Relaxed structures: Cmc21 BaMgF4(010) on Fd-3m Ge(110)

1 cell of BaMgF4(010) on 1 of Ge(110), with [100] along [1-10]; the film is strained by −1.8% and −2.6% in the plane and +1.8% along its normal. The learned potential PET-MAD placed the film on the substrate, for up to three pairs of terminations. DFT then relaxed up to 6 Å on each side of the interface, with the rest of the substrate held and the rest of the film rigid, and the same atoms of each slab alone.

The strained slab of Cmc21 BaMgF4(010) alone (6 Ba, 24 F and 6 Mg atoms), relaxed in r2SCAN+rVV10:
36
Lattice="4.0008 0 0 0 5.658 0 0 0 33.6" pbc="T T F"
F 1.998 4.902 6.739
F 1.998 2.086 7.027
Ba 3.998 0.647 7.606
Mg 1.998 3.608 8.167
F 3.999 3.601 8.344
F 1.998 5.258 9.297
F 1.999 2.468 9.798
F 3.999 0.799 10.69
Mg 1.999 0.789 10.82
Ba 3.999 3.466 11.627
F 1.998 4.981 12.033
F 1.999 1.945 12.388
F 4 4.774 13.957
F 3.999 2.153 14.312
Ba 1.999 0.627 14.685
Mg 0 3.625 15.534
F 2 3.636 15.642
F 3.999 5.355 16.473
F 4 2.527 17.125
F 1.999 0.806 17.956
Mg 4 0.797 18.064
Ba 1.999 3.457 18.912
F 3.999 4.981 19.285
F 3.999 1.945 19.641
F 1.999 4.774 21.209
F 1.998 2.153 21.564
Ba 4 0.627 21.938
Mg 2 3.619 22.781
F 4 3.628 22.904
F 1.998 5.303 23.791
F 1.999 2.441 24.314
F 3.998 0.77 25.26
Mg 1.999 0.774 25.421
Ba 3.996 3.47 26
F 1.998 4.909 26.564
F 1.998 2.06 26.866
